Relaxed structures: Ti5Ru7

In Ti5Ru7, a fraction x of the Ti atoms was replaced by Ta. Every composition used one cell of 12 atoms with 5 of these sites, and the atoms and the lattice relaxed.

Ti5Ru7 (P-3m1), relaxed in r2SCAN (VASP):
{"group": "P-3m1", "cell": {"a": 5.155, "c": 7.961}, "sites": [["Ru", "1b", 0, 0, 0.5], ["Ru", "6i", 0.1738, 0.3475, 0.7528], ["Ti", "1a", 0, 0, 0], ["Ti", "2d", "1/3", "2/3", 0.0774], ["Ti", "2d", "1/3", "2/3", 0.454]]}

Ta2Ti3Ru7 (P3m1), unstable to distortion according to a learned potential, relaxed in PBEsol (VASP):
{"group": "P3m1", "cell": {"a": 5.13, "c": 7.927}, "sites": [["Ru", "1a", 0, 0, 0.4984], ["Ru", "3d", 0.1735, 0.3469, 0.7526], ["Ru", "3d", 0.3456, 0.1728, 0.2457], ["Ta", "1b", "1/3", "2/3", 0.0745], ["Ta", "1c", "2/3", "1/3", 0.5503], ["Ti", "1a", 0, 0, 0.9977], ["Ti", "1b", "1/3", "2/3", 0.4568], ["Ti", "1c", "2/3", "1/3", 0.9274]]}

Ta3Ti2Ru7 (P-3m1), unstable to distortion according to a learned potential, relaxed in PBEsol (VASP):
{"group": "P-3m1", "cell": {"a": 5.141, "c": 8.049}, "sites": [["Ru", "1b", 0, 0, 0.5], ["Ru", "6i", 0.1743, 0.3486, 0.749], ["Ta", "1a", 0, 0, 0], ["Ta", "2d", "1/3", "2/3", 0.4441], ["Ti", "2d", "1/3", "2/3", 0.0696]]}

Ta4TiRu7 (P3m1), unstable to distortion according to a learned potential, relaxed in PBEsol (VASP):
{"group": "P3m1", "cell": {"a": 5.147, "c": 8.055}, "sites": [["Ru", "1b", "1/3", "2/3", 0.4991], ["Ru", "3d", 0.1592, 0.3185, 0.2509], ["Ru", "3d", 0.5073, 0.0146, 0.7486], ["Ta", "1a", 0, 0, 0.5573], ["Ta", "1b", "1/3", "2/3", 0.9995], ["Ta", "1c", "2/3", "1/3", 0.0685], ["Ta", "1c", "2/3", "1/3", 0.4455], ["Ti", "1a", 0, 0, 0.9316]]}

Ta5Ru7 (P-3m1), unstable to distortion according to a learned potential, relaxed in PBEsol (VASP):
{"group": "P-3m1", "cell": {"a": 5.153, "c": 8.063}, "sites": [["Ru", "1b", 0, 0, 0.5], ["Ru", "6i", 0.1738, 0.3476, 0.7484], ["Ta", "1a", 0, 0, 0], ["Ta", "2d", "1/3", "2/3", 0.0672], ["Ta", "2d", "1/3", "2/3", 0.4429]]}
